Relaxed structures: Fm-3m TbAs(100) on Fm-3m TaN(100)

5 cells of TbAs(100) on 9 of TaN(100), with [031] along [011]; the film is strained by +1.1% and +1.1% in the plane and −0.1% along its normal. The learned potential PET-MAD placed the film on the substrate, for up to three pairs of terminations. DFT then relaxed up to 6 Å on each side of the interface, with the rest of the substrate held and the rest of the film rigid, and the same atoms of each slab alone.

The interface (20 As, 54 N, 54 Ta and 20 Tb atoms), relaxed in r2SCAN+rVV10:
148
Lattice="9.3095 0 0 0 9.3095 0 0 0 35.84" pbc="T T F"
N 2.826 3.003 6.566
N 5.929 3.003 6.566
N 9.032 3.003 6.566
N 2.826 6.106 6.566
N 5.929 6.106 6.566
N 9.032 6.106 6.566
N 2.826 9.209 6.566
N 5.929 9.209 6.566
N 9.032 9.209 6.566
Ta 1.272 1.448 6.927
Ta 4.376 1.448 6.927
Ta 7.479 1.448 6.927
Ta 1.272 4.551 6.927
Ta 4.376 4.551 6.927
Ta 7.479 4.551 6.927
Ta 1.272 7.654 6.927
Ta 4.376 7.654 6.927
Ta 7.479 7.654 6.927
Ta 2.865 3.025 8.852
Ta 5.969 3.025 8.852
Ta 9.072 3.025 8.852
Ta 2.865 6.128 8.852
Ta 5.969 6.128 8.852
Ta 9.072 6.128 8.852
Ta 2.865 9.231 8.852
Ta 5.969 9.231 8.852
Ta 9.072 9.231 8.852
N 1.314 1.476 9.103
N 4.418 1.476 9.103
N 7.521 1.476 9.103
N 1.314 4.58 9.103
N 4.418 4.58 9.103
N 7.521 4.58 9.103
N 1.314 7.683 9.103
N 4.418 7.683 9.103
N 7.521 7.683 9.103
N 2.802 3.011 11.107
N 5.905 3.011 11.107
N 9.009 3.011 11.107
N 2.802 6.114 11.107
N 5.905 6.114 11.107
N 9.009 6.114 11.107
N 2.802 9.217 11.107
N 5.905 9.217 11.107
N 9.009 9.217 11.107
Ta 1.259 1.462 11.318
Ta 4.362 1.462 11.318
Ta 7.465 1.462 11.318
Ta 1.259 4.565 11.318
Ta 4.362 4.565 11.318
Ta 7.465 4.565 11.318
Ta 1.259 7.668 11.318
Ta 4.362 7.668 11.318
Ta 7.465 7.668 11.318
Ta 3.071 0.171 13.3
Ta 6.177 0.183 13.274
Ta 9.296 0.169 13.285
Ta 0 3.26 13.278
Ta 3.085 3.28 13.302
Ta 6.184 3.279 13.283
Ta 0.011 6.368 13.285
Ta 3.09 6.374 13.291
Ta 6.137 6.398 13.308
N 7.737 4.835 13.492
N 7.736 7.92 13.499
N 1.538 1.717 13.581
N 4.619 1.728 13.562
N 7.729 1.714 13.604
N 1.529 4.818 13.612
N 4.624 4.811 13.612
N 1.537 7.924 13.601
N 4.613 7.942 13.619
N 9.214 0.046 15.544
N 6.159 3.26 15.55
N 3.074 0.148 15.621
N 6.086 0.138 15.556
N 2.998 3.205 15.621
N 9.239 3.185 15.574
N 3.033 6.326 15.572
N 6.172 6.265 15.56
N 9.163 6.373 15.561
Ta 7.69 4.674 15.661
Ta 7.608 7.933 15.675
Ta 1.386 1.623 15.796
Ta 7.676 1.625 15.848
Ta 4.678 1.719 15.793
Ta 1.514 7.805 15.832
Ta 1.457 4.809 15.859
Ta 4.524 4.826 15.867
Ta 4.586 7.837 15.875
N 7.596 4.85 17.685
Ta 0.028 6.102 17.745
N 7.881 7.847 17.717
Ta 6.147 0.037 17.835
Ta 2.712 0.148 17.811
Ta 0.003 0.195 17.808
Ta 3.39 3.237 17.836
Ta 6.064 3.176 17.835
Ta 9.308 3.313 17.817
Ta 6.134 6.625 17.779
N 4.522 1.447 17.895
N 1.581 1.906 17.922
Ta 3.086 6.31 17.974
N 7.714 1.706 18.067
N 1.686 4.656 18.115
N 4.791 4.937 18.112
N 1.385 7.752 18.079
N 4.417 8.021 18.106
As 8.66 4.524 20.41
As 6.734 8.107 20.393
As 1.238 0.687 20.461
Tb 7.697 1.679 20.474
As 4.834 2.636 20.454
Tb 2.012 3.601 20.637
Tb 5.738 5.285 20.628
Tb 4.068 9.026 20.617
As 3.039 6.318 20.664
Tb 0.329 7.347 20.653
Tb 1.173 0.73 23.438
As 7.696 1.66 23.405
Tb 4.912 2.595 23.435
Tb 8.627 4.442 23.433
Tb 6.76 8.189 23.431
As 2.108 3.514 23.457
As 5.849 5.387 23.453
Tb 3.046 6.317 23.484
As 0.233 7.246 23.457
As 3.977 9.12 23.45
As 1.18 0.73 26.317
Tb 7.698 1.662 26.347
As 4.903 2.592 26.317
Tb 2.113 3.523 26.347
As 8.627 4.454 26.317
Tb 5.837 5.385 26.347
As 3.041 6.316 26.317
Tb 0.251 7.247 26.347
As 6.765 8.178 26.317
Tb 3.975 9.109 26.347
Tb 1.179 0.732 29.129
Tb 4.903 2.594 29.129
Tb 8.627 4.456 29.129
Tb 3.041 6.318 29.129
Tb 6.765 8.18 29.129
As 7.698 1.663 29.269
As 2.113 3.525 29.269
As 5.837 5.387 29.269
As 0.251 7.249 29.269
As 3.975 9.111 29.269

The strained slab of Fm-3m TbAs(100) alone (20 As and 20 Tb atoms), relaxed in r2SCAN+rVV10:
40
Lattice="9.3095 0 0 0 9.3095 0 0 0 22.4" pbc="T T F"
As 0.771 0.421 6.817
As 4.494 2.283 6.818
As 8.218 4.144 6.817
As 2.632 6.007 6.817
As 6.356 7.869 6.817
Tb 7.284 1.352 6.962
Tb 1.696 3.214 6.962
Tb 5.421 5.076 6.962
Tb 9.147 6.938 6.962
Tb 3.562 8.801 6.962
Tb 0.769 0.419 9.736
Tb 4.493 2.281 9.736
Tb 8.217 4.143 9.736
Tb 2.631 6.005 9.736
Tb 6.355 7.867 9.736
As 7.286 1.351 9.776
As 1.699 3.213 9.776
As 5.423 5.075 9.777
As 9.147 6.936 9.776
As 3.562 8.799 9.777
As 0.768 0.417 12.632
As 4.492 2.279 12.632
As 8.215 4.141 12.632
As 2.63 6.003 12.632
As 6.354 7.865 12.632
Tb 7.287 1.349 12.662
Tb 1.701 3.211 12.662
Tb 5.425 5.073 12.662
Tb 9.149 6.934 12.662
Tb 3.563 8.796 12.662
Tb 0.767 0.419 15.443
Tb 4.491 2.281 15.443
Tb 8.215 4.143 15.443
Tb 2.629 6.005 15.443
Tb 6.353 7.867 15.443
As 7.287 1.35 15.583
As 1.701 3.212 15.583
As 5.425 5.074 15.583
As 9.149 6.936 15.583
As 3.563 8.798 15.583
